Relaxed surfaces of Sr5Bi3O (I4/mcm)

Miller indices refer to the conventional cell with roughly a = 8.9 Å, c = 15.5 Å. A slab's termination, or an adsorbate's site, needn't be the most stable one. Unless it was free, the lattice is the bulk crystal's, which may come from another functional.

A (001) slab (24 Bi, 8 O and 40 Sr atoms), relaxed in r2SCAN+rVV10 with the first 28 atoms held:
72
Lattice="12.4755 0 0 0 12.4755 0 0 0 28.353" pbc="T T F"
Bi 0 0 11.524
Bi 6.238 0 11.524
O 3.119 3.119 11.524
O 9.357 3.119 11.524
Bi 0 6.238 11.524
Bi 6.238 6.238 11.524
O 3.119 9.357 11.524
O 9.357 9.357 11.524
Sr 9.357 1.279 13.005
Sr 1.279 3.119 13.005
Sr 4.959 3.119 13.005
Sr 9.357 4.959 13.005
Sr 3.119 7.517 13.005
Sr 7.517 9.357 13.005
Sr 11.196 9.357 13.005
Sr 3.119 11.196 13.005
Sr 0 0 15.348
Sr 6.238 0 15.348
Bi 3.119 1.32 15.348
Bi 7.558 3.119 15.348
Bi 11.155 3.119 15.348
Bi 3.119 4.917 15.348
Sr 0 6.238 15.348
Sr 6.238 6.238 15.348
Bi 9.357 7.558 15.348
Bi 1.32 9.357 15.348
Bi 4.917 9.357 15.348
Bi 9.357 11.155 15.348
Sr 0 0 7.415
Sr 6.238 0 7.415
Sr 0 6.238 7.415
Sr 6.238 6.238 7.415
Bi 9.357 1.574 7.595
Bi 1.573 3.119 7.595
Bi 4.664 3.119 7.595
Bi 9.357 4.664 7.595
Bi 3.119 7.812 7.595
Bi 7.811 9.357 7.595
Bi 10.902 9.357 7.595
Bi 3.119 10.902 7.595
Sr 3.119 1.247 10.042
Sr 7.484 3.119 10.042
Sr 11.229 3.119 10.042
Sr 3.119 4.991 10.042
Sr 9.357 7.484 10.042
Sr 1.246 9.357 10.042
Sr 4.992 9.357 10.042
Sr 9.357 11.229 10.042
Sr 9.357 1.299 17.562
Sr 1.3 3.119 17.562
Sr 4.937 3.119 17.562
Sr 9.357 4.939 17.562
Sr 3.119 7.537 17.562
Sr 7.538 9.357 17.562
Sr 11.175 9.357 17.562
Sr 3.119 11.176 17.562
O 3.119 3.119 19.224
O 9.357 3.119 19.223
O 3.119 9.357 19.223
O 9.357 9.357 19.224
Bi 0 0 19.264
Bi 6.238 0 19.264
Bi 0 6.238 19.264
Bi 6.238 6.238 19.264
Sr 3.119 1.235 20.528
Sr 7.472 3.119 20.525
Sr 11.242 3.119 20.525
Sr 3.119 5.003 20.528
Sr 9.357 7.473 20.528
Sr 1.234 9.357 20.525
Sr 5.004 9.357 20.525
Sr 9.357 11.241 20.528

A (100) slab (36 Bi, 12 O and 60 Sr atoms), relaxed in r2SCAN+rVV10:
108
Lattice="15.2969 0 0 0 17.643 0 0 0 26.8233" pbc="T T F"
Bi 0 0.954 7.476
Bi 0 9.775 7.476
Bi 7.648 8.284 7.691
Bi 7.648 17.105 7.691
Sr 4.981 1.626 7.832
Sr 10.316 1.626 7.832
Sr 2.431 7.367 7.843
Sr 12.866 7.367 7.843
Sr 4.981 10.448 7.832
Sr 10.316 10.448 7.832
Sr 2.431 16.188 7.843
Sr 12.866 16.188 7.843
Sr 0 4.09 8.895
Sr 7.648 4.842 8.923
Sr 0 12.912 8.895
Sr 7.648 13.664 8.923
O 3.779 0.04 8.969
O 11.518 0.04 8.969
O 3.779 8.862 8.969
O 11.518 8.862 8.969
Bi 3.856 4.509 9.137
Bi 11.44 4.509 9.137
Bi 3.856 13.33 9.137
Bi 11.44 13.33 9.137
Bi 7.648 1.477 10.047
Bi 7.648 10.298 10.047
Bi 0 7.342 10.174
Bi 0 16.163 10.174
Sr 2.211 1.223 10.339
Sr 13.085 1.223 10.339
Sr 5.31 7.638 10.338
Sr 9.987 7.638 10.338
Sr 2.211 10.045 10.339
Sr 13.085 10.045 10.339
Sr 5.31 16.459 10.338
Sr 9.987 16.459 10.338
Bi 0 3.021 12.017
Bi 7.648 5.822 12.03
Bi 0 11.843 12.017
Bi 7.648 14.644 12.03
Sr 5.327 3.182 12.112
Sr 9.97 3.182 12.112
Sr 2.272 5.657 12.132
Sr 13.025 5.657 12.132
Sr 5.327 12.004 12.112
Sr 9.97 12.004 12.112
Sr 2.272 14.478 12.132
Sr 13.025 14.478 12.132
Sr 0 0 13.412
Bi 3.835 0 13.412
Sr 7.648 0 13.412
Bi 11.461 0 13.412
O 3.821 4.411 13.412
O 11.476 4.411 13.412
Sr 0 8.822 13.412
Bi 3.835 8.822 13.412
Sr 7.648 8.822 13.412
Bi 11.461 8.822 13.412
O 3.821 13.232 13.412
O 11.476 13.232 13.412
Sr 2.272 3.165 14.692
Sr 13.025 3.165 14.692
Sr 5.327 5.639 14.712
Sr 9.97 5.639 14.712
Sr 2.272 11.986 14.692
Sr 13.025 11.986 14.692
Sr 5.327 14.461 14.712
Sr 9.97 14.461 14.712
Bi 7.648 2.999 14.794
Bi 0 5.8 14.806
Bi 7.648 11.821 14.794
Bi 0 14.622 14.806
Sr 5.31 1.184 16.485
Sr 9.987 1.184 16.485
Sr 2.211 7.598 16.484
Sr 13.085 7.598 16.484
Sr 5.31 10.005 16.485
Sr 9.987 10.005 16.485
Sr 2.211 16.42 16.484
Sr 13.085 16.42 16.484
Bi 0 1.48 16.649
Bi 0 10.301 16.649
Bi 7.648 7.345 16.776
Bi 7.648 16.166 16.776
Bi 3.856 4.313 17.686
Bi 11.44 4.313 17.686
Bi 3.856 13.134 17.686
Bi 11.44 13.134 17.686
Sr 7.648 3.979 17.9
Sr 0 4.731 17.929
O 3.779 8.781 17.855
O 11.518 8.781 17.855
Sr 7.648 12.801 17.9
Sr 0 13.553 17.929
O 3.779 17.603 17.855
O 11.518 17.603 17.855
Sr 2.431 1.455 18.98
Sr 12.866 1.455 18.98
Sr 4.981 7.195 18.992
Sr 10.316 7.195 18.992
Sr 2.431 10.276 18.98
Sr 12.866 10.276 18.98
Sr 4.981 16.017 18.992
Sr 10.316 16.017 18.992
Bi 7.648 0.538 19.132
Bi 7.648 9.359 19.132
Bi 0 7.868 19.347
Bi 0 16.689 19.347

A (112) slab (24 Bi, 8 O and 40 Sr atoms), relaxed in r2SCAN+rVV10:
72
Lattice="9.8695 0 0 0 12.4755 0 0 0 34.7358" pbc="T T F"
Sr 6.611 0.028 7.917
Sr 8.673 8.686 8.041
O 1.004 9.191 8.012
Bi 5.375 9.606 8.288
Sr 2.418 7.531 8.715
Sr 2.09 11.094 8.675
Bi 4.199 1.538 9.765
Bi 4.179 4.705 9.867
Bi 9.104 0.196 10.149
Sr 1.209 3.17 10.139
Sr 7.213 3.332 10.27
Bi 9.226 6.161 10.29
Sr 5.966 7.546 11.241
Sr 5.89 11.167 11.499
Bi 2.958 9.361 11.582
Sr 9.395 9.354 11.917
O 7.057 9.321 12.355
Sr 2.194 0.015 12.521
Sr 2.218 6.24 12.549
O 7.075 3.186 12.563
Sr 4.744 3.147 12.976
Sr 8.21 1.343 13.506
Bi 1.338 3.116 13.478
Sr 8.215 4.997 13.572
Sr 6.947 9.301 14.742
Bi 5.027 0.013 14.887
Bi 5.021 6.236 14.937
Bi 0.105 7.67 14.946
Bi 0.082 11.075 14.9
Sr 3.102 9.366 15.034
Sr 1.809 1.302 16.401
Sr 1.814 4.95 16.398
Bi 8.712 3.129 16.488
Sr 5.265 3.141 16.838
Sr 7.891 0.005 17.328
O 2.95 3.13 17.34
Sr 7.931 6.244 17.407
O 3.003 9.368 17.397
Sr 0.688 9.379 17.898
Bi 7.111 9.366 18.249
Sr 4.145 7.541 18.336
Sr 4.14 11.187 18.339
Sr 2.851 3.129 19.703
Bi 0.932 -0.001 19.802
Bi 5.848 1.433 19.79
Bi 5.871 4.837 19.837
Bi 0.926 6.25 19.851
Sr 8.875 3.063 19.994
Sr 7.612 7.581 21.23
Sr 7.606 11.234 21.165
Bi 4.614 9.353 21.262
Sr 1.208 9.384 21.761
Sr 3.734 0.002 22.188
Sr 3.759 6.253 22.216
O 8.747 9.423 22.175
O 8.766 3.082 22.381
Sr 6.428 3.115 22.82
Bi 2.996 3.124 23.155
Sr 0.063 4.93 23.235
Sr 9.858 1.306 23.492
Bi 6.597 12.397 24.446
Sr 8.609 9.569 24.467
Bi 6.721 6.433 24.59
Sr 4.743 9.408 24.599
Bi 1.773 10.942 24.874
Bi 1.755 7.775 24.971
Sr 3.539 1.293 26.021
Sr 3.867 4.857 26.062
Bi 0.582 3.366 26.445
Sr 7.153 2.446 26.695
O 4.953 2.952 26.724
Sr 9.217 6.264 26.819

A (112) slab (24 Bi, 8 O and 40 Sr atoms), relaxed in r2SCAN+rVV10:
72
Lattice="9.8695 0 0 0 12.4755 0 0 0 34.7358" pbc="T T F"
Sr 6.509 0.039 7.935
O 0.927 9.198 8.033
Sr 8.592 8.718 8.084
Bi 5.296 9.612 8.295
Sr 2.336 7.536 8.731
Sr 2.014 11.099 8.7
Bi 4.091 1.527 9.81
Bi 4.049 4.702 9.941
Bi 9.009 0.193 10.164
Sr 1.088 3.164 10.182
Sr 7.096 3.338 10.283
Bi 9.13 6.159 10.306
Sr 5.879 7.551 11.267
Sr 5.807 11.155 11.517
Bi 2.875 9.355 11.593
Sr 9.329 9.346 11.979
O 6.983 9.317 12.389
Sr 2.099 0.002 12.554
O 6.978 3.185 12.575
Sr 2.115 6.25 12.585
Sr 4.659 3.143 13.018
Sr 8.116 1.321 13.492
Bi 1.225 3.117 13.552
Sr 8.121 5.015 13.566
Sr 6.907 9.3 14.769
Bi 4.976 0.01 14.897
Bi 4.971 6.237 14.941
Bi 0.018 11.143 14.926
Bi 0.038 7.6 14.986
Sr 3.015 9.363 15.017
Sr 1.823 1.287 16.434
Bi 8.744 3.126 16.427
Sr 1.827 4.962 16.433
Sr 5.282 3.144 16.863
Sr 7.888 0.002 17.323
O 2.974 3.128 17.354
Sr 7.938 6.24 17.414
O 2.982 9.366 17.382
Sr 0.674 9.381 17.873
Sr 4.134 7.526 18.304
Bi 7.083 9.364 18.307
Sr 4.13 11.199 18.305
Bi 5.917 1.362 19.75
Sr 2.94 3.125 19.72
Bi 0.984 -0.001 19.795
Bi 5.937 4.905 19.81
Bi 0.979 6.247 19.839
Sr 8.917 3.062 19.968
Sr 7.705 7.56 21.244
Bi 4.726 9.355 21.187
Sr 7.701 11.252 21.17
Sr 1.294 9.38 21.719
Sr 3.839 0.012 22.152
Sr 3.854 6.24 22.183
O 8.844 9.423 22.161
O 8.84 3.079 22.347
Sr 6.494 3.108 22.757
Bi 3.078 3.117 23.143
Sr 0.146 4.917 23.22
Sr 0.074 1.313 23.469
Bi 6.692 12.397 24.43
Sr 8.725 9.576 24.453
Bi 6.813 6.431 24.572
Sr 4.864 9.402 24.556
Bi 1.903 10.939 24.797
Bi 1.861 7.765 24.927
Sr 3.617 1.298 26.006
Sr 3.939 4.861 26.037
Bi 0.657 3.374 26.441
Sr 7.231 2.479 26.653
O 5.026 2.96 26.703
Sr 9.312 6.277 26.802

A (114) slab (24 Bi, 8 O and 40 Sr atoms, net moment 1.7 μB), relaxed in r2SCAN+rVV10 with the first 30 atoms held:
72
Lattice="12.4755 0 0 6.2377 14.6334 0 0 0 28.4411" pbc="T T F"
Bi 9.357 10.831 11.9
Sr 3.119 6.504 11.997
Sr 7.517 1.207 12.222
Sr 11.196 1.207 12.222
Bi 6.238 4.639 12.59
Bi 12.475 4.639 12.59
Sr 6.238 11.956 12.59
Sr 12.475 11.956 12.59
Sr 7.517 8.072 12.958
Sr 11.196 8.072 12.958
Sr 3.119 2.775 13.184
Bi 15.594 13.082 13.28
Sr 15.594 9.641 13.92
O 3.119 7.298 14.221
O 9.357 7.298 14.221
Bi 7.558 14.615 14.221
Bi 11.155 14.615 14.221
Sr 9.357 4.956 14.521
Bi 9.357 1.515 15.161
Sr 9.357 11.822 15.257
Sr 4.959 6.525 15.483
Sr 13.755 6.525 15.483
Sr 6.238 2.641 15.851
Sr 12.475 2.641 15.851
Bi 6.238 9.957 15.851
Bi 12.475 9.957 15.851
Sr 13.755 13.39 16.219
Sr 17.434 13.39 16.219
Sr 9.357 8.093 16.444
Bi 3.119 3.766 16.541
Bi 9.377 5.088 7.912
O 16.643 10.82 8.11
Sr 15.709 8.77 8.214
Bi 3.136 5.363 8.604
Sr 6.353 11.028 8.576
Sr 9.354 1.478 8.793
Sr 11.217 10.822 9.199
Sr 12.378 6.404 9.314
Sr 6.326 6.359 9.394
Bi 12.572 14.035 9.511
Bi 6.071 14.218 9.518
Sr 1.27 2.742 9.71
Sr 4.955 2.682 9.701
Bi 9.307 7.867 9.747
Sr 15.598 12.13 9.759
Bi 13.654 9.265 10.811
O 3.109 1.989 10.896
O 9.345 2.083 10.994
Bi 5.051 9.18 11.047
Sr 9.357 4.411 11.065
Sr 9.309 14.235 11.14
Sr 3.167 0.361 17.302
Bi 7.425 5.417 17.394
Sr 15.594 10.186 17.376
O 15.606 12.513 17.447
O 9.366 12.607 17.545
Bi 11.297 5.332 17.63
Sr 9.353 2.466 18.682
Bi 3.168 6.73 18.695
Sr 7.521 11.915 18.74
Sr 11.206 11.855 18.731
Bi 6.404 0.379 18.923
Bi 12.379 0.562 18.93
Sr 6.15 8.237 19.047
Sr 12.573 8.192 19.127
Sr 13.734 3.775 19.242
Sr 15.597 13.119 19.648
Bi 9.339 9.233 19.837
Sr 6.122 3.568 19.865
Sr 9.242 5.827 20.227
O 8.308 3.776 20.331
Bi 15.574 9.509 20.529

A (101) slab (24 Bi, 8 O and 40 Sr atoms, net moment 2 μB), relaxed in r2SCAN+rVV10:
72
Lattice="9.8695 0 0 -1.9848 15.7831 0 0 0 30.6837" pbc="T T F"
Sr 0.288 0.029 8.12
Sr -0.654 11.945 8.12
Sr 4.882 4.302 8.171
Bi 1.594 4.705 8.625
Bi 6.157 13.267 8.6
Sr -0.08 7.964 9.19
Sr 5.936 0.338 9.272
O -1.113 10.149 9.436
O 4.954 2.486 9.605
Sr 6.399 9.939 9.81
Bi 0.911 14.45 9.801
Bi 6.818 6.391 9.888
Bi 2.796 9.539 10.2
Sr 2.712 2.162 10.389
Bi 8.873 1.777 10.545
Sr 3.757 12.699 11.16
Sr -0.153 4.88 11.435
Sr 3.705 6.481 11.467
Sr -0.012 11.01 11.505
Sr 6.079 3.37 11.591
Sr 7.736 14.295 11.74
Bi 6.819 0.143 12.535
Bi 0.799 7.938 12.522
Sr 7.149 7.677 13.02
Bi 6.831 11.269 13.35
Sr 1.344 15.489 13.25
O 4.833 7.348 13.389
Bi 3.004 3.409 13.572
O -0.99 15.274 13.584
Sr 3.712 9.411 13.672
Sr -0.105 1.537 13.955
Bi 1.912 12.25 14.016
Bi 7.907 4.5 14.313
Sr 4.848 13.725 15.203
Sr 4.88 5.975 15.294
Sr 0.001 9.849 15.282
Sr 5.926 1.981 15.401
Sr 1.048 5.856 15.39
Sr -0.905 13.889 15.48
Bi 7.889 7.331 16.371
Sr 6.032 10.294 16.729
Bi 2.031 15.364 16.668
Sr 2.215 2.42 17.012
Bi 2.923 8.421 17.112
O 4.932 12.339 17.1
Bi 8.966 0.562 17.334
O 1.094 4.483 17.295
Sr 2.598 12.125 17.433
Sr 8.648 4.154 17.664
Bi -0.892 11.688 18.149
Bi 5.128 3.892 18.161
Sr 6.076 13.319 18.943
Sr -0.152 8.46 19.093
Sr 5.939 0.82 19.179
Sr 2.222 5.349 19.217
Sr 6.08 6.95 19.249
Sr 0.185 14.914 19.524
Bi 6.924 10.054 20.138
Sr 3.215 9.668 20.295
Bi 3.132 2.291 20.483
Bi 8.979 5.439 20.796
Sr 9.397 1.892 20.873
Bi 3.031 13.164 20.883
O 0.973 9.344 21.079
O 7.04 1.681 21.248
Sr -0.009 11.493 21.412
Sr 6.007 3.866 21.493
Bi 4.333 7.125 22.058
Bi 7.655 14.347 22.084
Sr 1.045 7.529 22.513
Sr 5.639 11.802 22.564
Sr 4.596 15.669 22.563

A (101) slab (36 Bi, 12 O and 60 Sr atoms, net moment 2 μB), relaxed in r2SCAN+rVV10:
108
Lattice="9.8695 0 0 -1.9848 15.7831 0 0 0 38.3255" pbc="T T F"
Sr -0.696 11.926 8.096
Sr -1.748 15.739 8.08
Sr 4.958 4.339 8.158
Bi 1.713 4.871 8.618
Bi 6.106 13.197 8.567
Sr 5.916 0.33 9.236
Sr -0.065 7.972 9.195
O -1.086 10.166 9.469
O 4.96 2.489 9.563
Bi 0.903 14.426 9.731
Bi 6.871 6.408 9.919
Sr 6.449 9.927 9.901
Sr 2.697 2.2 10.287
Bi 2.774 9.487 10.357
Bi 8.856 1.755 10.486
Sr 3.812 12.703 11.2
Sr -0.091 4.864 11.403
Sr 3.785 6.457 11.515
Sr 0.004 11.077 11.534
Sr 6.089 3.346 11.571
Sr 7.72 14.288 11.671
Bi 6.825 0.12 12.502
Bi 0.917 8.012 12.494
Sr 7.213 7.678 13.074
Sr 1.346 15.513 13.144
Bi 6.874 11.265 13.347
O 4.905 7.351 13.427
Bi 3 3.414 13.495
O -0.975 15.258 13.472
Sr 3.825 9.414 13.807
Sr -0.103 1.497 13.898
Bi 2.02 12.297 14.037
Bi 7.955 4.487 14.264
Sr 4.927 5.934 15.309
Sr 4.941 13.71 15.3
Sr -0.897 13.797 15.349
Sr 5.997 1.95 15.386
Sr 1.051 5.841 15.382
Sr 0.124 9.845 15.382
Bi 7.948 7.325 16.429
Bi 2.051 15.309 16.48
Sr 2.176 2.39 16.899
Sr 6.175 10.287 16.917
Bi 8.911 0.476 17.237
O 1.006 4.426 17.241
Bi 2.974 8.368 17.226
O 4.997 12.315 17.185
Sr 2.667 12.048 17.57
Sr 8.572 4.139 17.663
Bi -0.686 11.744 17.968
Bi 5.105 3.808 18.067
Sr 2.133 5.337 19.112
Sr 6.163 13.155 19.066
Sr 0.049 14.769 19.147
Sr 5.779 0.572 19.213
Sr 5.878 6.922 19.178
Sr -0.236 8.536 19.259
Bi 2.807 2.101 20.259
Bi 6.614 9.947 20.357
Sr 9.209 1.77 20.663
Sr 3.26 9.644 20.755
O 6.906 1.482 21.084
Bi 8.871 5.432 21.089
O 0.93 9.377 21.14
Bi 2.954 13.323 21.1
Sr 5.735 3.519 21.427
Sr -0.248 11.405 21.409
Bi 3.877 6.383 21.846
Bi 7.849 14.366 21.897
Sr 6.86 0.068 22.943
Sr 1.915 3.959 22.94
Sr 5.803 11.847 22.944
Sr 6.825 7.894 22.976
Sr 0.986 7.982 23.026
Sr 1 15.757 23.016
Bi -0.043 1.422 24.061
Bi 3.907 9.394 24.289
Sr 8.015 4.411 24.427
Sr 2.102 12.278 24.518
Bi 4.912 2.494 24.831
O 6.902 6.433 24.853
O 1.023 14.341 24.898
Bi -0.947 10.427 24.979
Sr 4.581 6.178 25.181
Sr -1.286 14.013 25.251
Bi 1.087 5.789 25.824
Bi 5.01 13.68 25.831
Sr 8.077 7.404 26.655
Sr 1.823 2.562 26.755
Sr 5.923 10.615 26.791
Sr 2.143 15.235 26.81
Sr 8.003 1.044 26.923
Sr 2.115 8.989 27.126
Bi 8.925 4.154 27.839
Sr 5.215 3.709 28.039
Bi 3.154 12.204 27.968
Sr -0.522 11.764 28.425
Bi -0.944 15.284 28.406
Bi 5.024 7.265 28.595
O 2.952 3.419 28.763
O 7.013 11.525 28.857
Sr 1.996 5.578 29.09
Sr 5.992 13.72 29.131
Bi 6.199 1.038 29.708
Bi -0.179 8.494 29.758
Sr 2.954 1.57 30.167
Sr 7.675 5.953 30.246
Sr 6.623 9.765 30.23

A (213) slab (48 Bi, 16 O and 80 Sr atoms, net moment 2 μB), relaxed in r2SCAN+rVV10:
144
Lattice="9.8695 0 0 -1.9848 38.655 0 0 0 27.8809" pbc="T T F"
Sr -1.574 38.51 7.871
Bi 6.04 33.711 8.551
O 5.025 2.858 8.691
Bi 6.824 12.935 8.798
Bi 1.811 14.394 8.808
Bi 9.298 2.767 8.889
Sr 3.742 7.63 8.871
Bi 0.978 9.277 8.902
Sr 6.531 21.735 8.873
O -1.109 22.088 8.873
Sr 7.73 26.952 8.941
Bi 5.01 28.671 8.935
Bi 1.044 32.161 8.855
Sr 6.147 0.909 8.954
Sr 2.818 2.831 9.043
Sr 0.22 20.236 9.105
Sr 3.018 34.979 9.148
Bi 3.203 22.419 9.211
Sr 8.704 15.753 9.315
Sr 0.201 6.069 9.355
Sr 7.334 9.663 9.391
Sr 3.783 11.343 9.449
Sr 4.866 15.752 9.41
Sr 4.228 25.467 9.439
Sr 1.473 28.938 9.429
Sr 7.847 30.66 9.509
Sr -0.816 34.846 9.483
Bi 6.025 36.675 9.476
O 5.008 9.246 9.791
Bi 1.853 17.323 9.776
Sr 6.276 4.293 9.939
O -0.86 28.56 9.868
Bi 1.023 37.982 9.999
Sr 0.084 23.603 10.076
Bi 6.979 18.642 10.289
Sr 4.043 31.532 10.507
Sr -0.038 12.154 10.553
Bi 3.02 5.4 11.48
Sr 3.772 19.693 11.574
Bi 6.982 24.849 11.645
Sr 9.674 0.251 11.735
Bi 7.898 6.743 11.721
O 4.825 15.186 11.688
Bi 2.003 26.256 11.821
O -0.977 34.429 11.751
Sr 5.986 13.143 12.029
Sr 6.559 34.285 12.074
Sr 5.037 8.652 12.179
Sr 2.545 14.977 12.161
Sr 0.254 32.448 12.205
Bi 6.738 1.944 12.279
Sr -0.943 27.971 12.267
Sr 3.958 37.395 12.348
Bi 3.19 34.228 12.399
Sr 1.078 8.571 12.459
Sr -0.033 18.106 12.53
Bi 0.817 21.337 12.453
Sr 5.087 27.88 12.481
Sr 9.662 3.755 12.595
Sr 3.294 1.883 12.677
Bi 7.978 10.232 12.69
Bi 8.892 14.794 12.744
Sr 3.772 23.103 12.67
Bi 2.07 29.41 12.748
Sr 7.266 21.191 12.75
Sr 5.944 16.74 13.046
O 0.969 1.776 13.093
Bi 3.007 11.477 13.082
O 4.922 21.126 13.134
Sr 0.156 35.905 13.146
Bi 6.96 30.825 13.173
Sr 5.938 4.82 13.858
Sr -0.01 24.168 14.023
O 1.005 7.862 14.747
Sr 3.786 31.738 14.734
Bi 6.852 36.819 14.708
Sr -0.016 12.248 14.834
Bi 2.921 17.511 14.799
O 4.959 27.212 14.788
Sr 8.531 7.798 15.131
Bi 6.905 14.194 15.137
Bi 1.872 38.233 15.133
Sr 2.155 5.886 15.21
Bi 7.818 18.757 15.191
Sr 2.633 27.106 15.204
Sr 6.135 25.234 15.286
Sr 0.84 1.108 15.4
Bi 5.11 7.651 15.428
Sr 5.96 10.883 15.351
Sr 4.849 20.417 15.422
Sr -0.016 30.248 15.533
Bi 0.752 33.416 15.482
Sr 6.87 1.018 15.614
Bi -0.81 27.045 15.602
Sr 3.382 14.011 15.72
Sr 0.89 20.336 15.702
Sr 3.688 35.196 15.676
Sr 7.253 33.358 15.807
Sr -0.059 15.845 15.852
Bi 3.924 2.732 16.06
Sr 6.123 28.737 16.146
O 4.92 33.215 16.13
Bi 8.814 4.14 16.236
O 1.103 13.802 16.193
Bi 7.899 22.245 16.16
Sr 2.155 9.295 16.307
Bi 2.907 23.589 16.4
Sr 5.965 16.835 17.328
Sr -0.101 36.111 17.373
Bi 8.818 10.347 17.592
Sr 5.844 5.386 17.805
Sr -0.349 24.695 17.942
Bi 2.919 29.661 17.881
O 6.787 0.428 18.013
Bi 4.075 11.665 18.105
O 0.92 19.742 18.09
Sr 1.699 3.521 18.442
Sr 2.144 17.645 18.432
Bi 7.787 30.969 18.405
Sr 4.758 32.798 18.398
Sr 5.965 36.984 18.371
Sr 4.454 0.05 18.452
Sr 1.061 13.236 18.471
Sr 8.463 19.326 18.49
Sr 5.726 22.92 18.526
Sr 7.093 13.236 18.566
Bi 2.724 6.57 18.669
Sr 0.924 32.665 18.732
Sr 5.707 8.752 18.776
Sr 3.109 26.157 18.838
Bi 0.917 0.317 18.945
Sr 8.067 2.036 18.94
Sr -0.22 28.079 18.926
O 7.037 6.901 19.008
Sr 9.266 7.253 19.008
Bi 4.949 19.711 18.978
Sr 2.185 21.358 19.009
Bi 6.499 26.222 18.992
Bi 2.898 35.483 19.025
Bi 4.116 14.594 19.073
Bi 8.973 16.053 19.083
O 0.902 26.13 19.19
Bi 7.772 33.933 19.33
Sr 5.516 29.133 20.01

A (314) slab (36 Bi, 12 O and 60 Sr atoms), relaxed in r2SCAN+rVV10:
108
Lattice="9.8695 0 0 -1.9848 26.7586 0 0 0 28.9223" pbc="T T F"
Sr 5.241 15.951 7.971
Sr 0.105 19.917 7.99
O -1.181 21.841 7.997
Bi 2.08 16.963 8.249
Sr 6.462 21.568 8.212
Bi 2.997 22.014 8.691
Sr 7.645 26.713 8.654
Bi 6.901 1.603 8.863
Sr 0.486 11.479 8.972
Bi 8.008 6.629 9.095
Sr 4.129 25.126 9.057
Bi 2.992 5.079 9.208
Bi 7.011 18.405 9.196
Sr -0.075 23.278 9.347
Sr 3.387 1.822 9.408
Sr -0.094 3.542 9.69
O 1.051 1.406 9.805
Sr 4.994 7.841 9.824
O 5.097 14.536 9.806
Sr 1.155 7.671 10.158
Sr 6.102 12.438 10.218
Bi 8.014 9.487 10.311
Bi -0.654 14.06 10.466
Sr 2.797 14.539 10.454
Sr 3.843 19.041 10.601
Sr 5.98 4.262 10.761
Sr 0.024 17.374 10.945
Bi 3.049 10.705 11.019
Bi 6.914 24.271 11.038
Bi 0.914 20.772 11.315
Sr 6.289 15.823 11.534
Bi 1.934 25.668 11.498
Sr 7.326 20.466 11.909
Sr 0.979 0.533 12.116
Sr 3.852 22.421 12.107
O 4.962 20.381 12.236
Sr 7.027 0.425 12.313
O 0.998 6.985 12.363
Sr 2.215 4.955 12.573
Sr 8.531 6.792 12.652
Bi 4.007 1.88 12.758
Sr -0.181 11.325 12.873
Bi 5.164 6.686 12.972
Bi 8.924 3.248 13.335
Sr 5.932 9.825 13.267
Bi 3.019 16.484 13.358
Sr -0.007 23.362 13.422
Bi 6.738 13.001 13.534
Bi 7.986 17.589 13.773
Sr 2.153 8.259 13.93
Sr 3.285 12.91 13.95
Sr -0.174 14.727 14.052
O 0.979 12.675 14.404
Sr 5 19.472 14.414
Sr 0.928 19.496 14.508
O 4.948 26.293 14.518
Sr 6.102 24.241 14.87
Sr 5.759 3.951 14.993
Sr 2.643 26.058 14.972
Bi 7.811 21.379 15.15
Bi -0.811 25.967 15.389
Sr 5.934 15.606 15.5
Bi 8.857 8.961 15.587
Bi 2.908 22.484 15.565
Sr 1.98 2.384 15.656
Sr 8.093 0.885 16.049
Bi 2.748 5.523 15.95
Bi 3.905 10.33 16.164
Sr 9.25 5.418 16.27
Sr 5.697 7.254 16.349
O 6.914 5.225 16.559
Sr 0.885 11.784 16.609
O 0.965 18.587 16.686
Sr 6.933 11.676 16.807
Sr 2.075 16.547 16.815
Sr 8.471 18.502 17.014
Bi 3.993 13.3 17.424
Sr -0.362 23.145 17.388
Bi 5.013 18.196 17.607
Bi 4.863 1.505 17.903
Bi -0.987 14.697 17.885
Sr 5.903 21.594 17.977
Sr 1.932 7.948 18.161
Sr 2.084 19.927 18.321
Sr 3.131 24.429 18.468
Bi 6.581 24.908 18.456
Bi -0.102 2.723 18.611
Sr -0.175 26.53 18.704
Sr 6.757 4.538 18.765
Sr 2.918 4.369 19.098
O 6.861 10.804 19.117
O 0.83 24.432 19.116
Sr 8.005 8.667 19.233
Sr 4.525 10.388 19.514
Sr 6.002 15.69 19.575
Bi 4.92 7.131 19.715
Bi -1.084 20.563 19.727
Bi -0.096 5.581 19.827
Sr 1.798 13.842 19.866
Sr 7.426 0.73 19.95
Bi 1.011 10.607 20.059
Bi 2.93 16.954 20.231
Sr 8.152 12.255 20.268
Sr -0.535 17.401 20.711
Bi 3.847 22.005 20.673
O 7.108 17.127 20.925
Sr 5.822 19.051 20.932
Sr 0.686 23.017 20.951
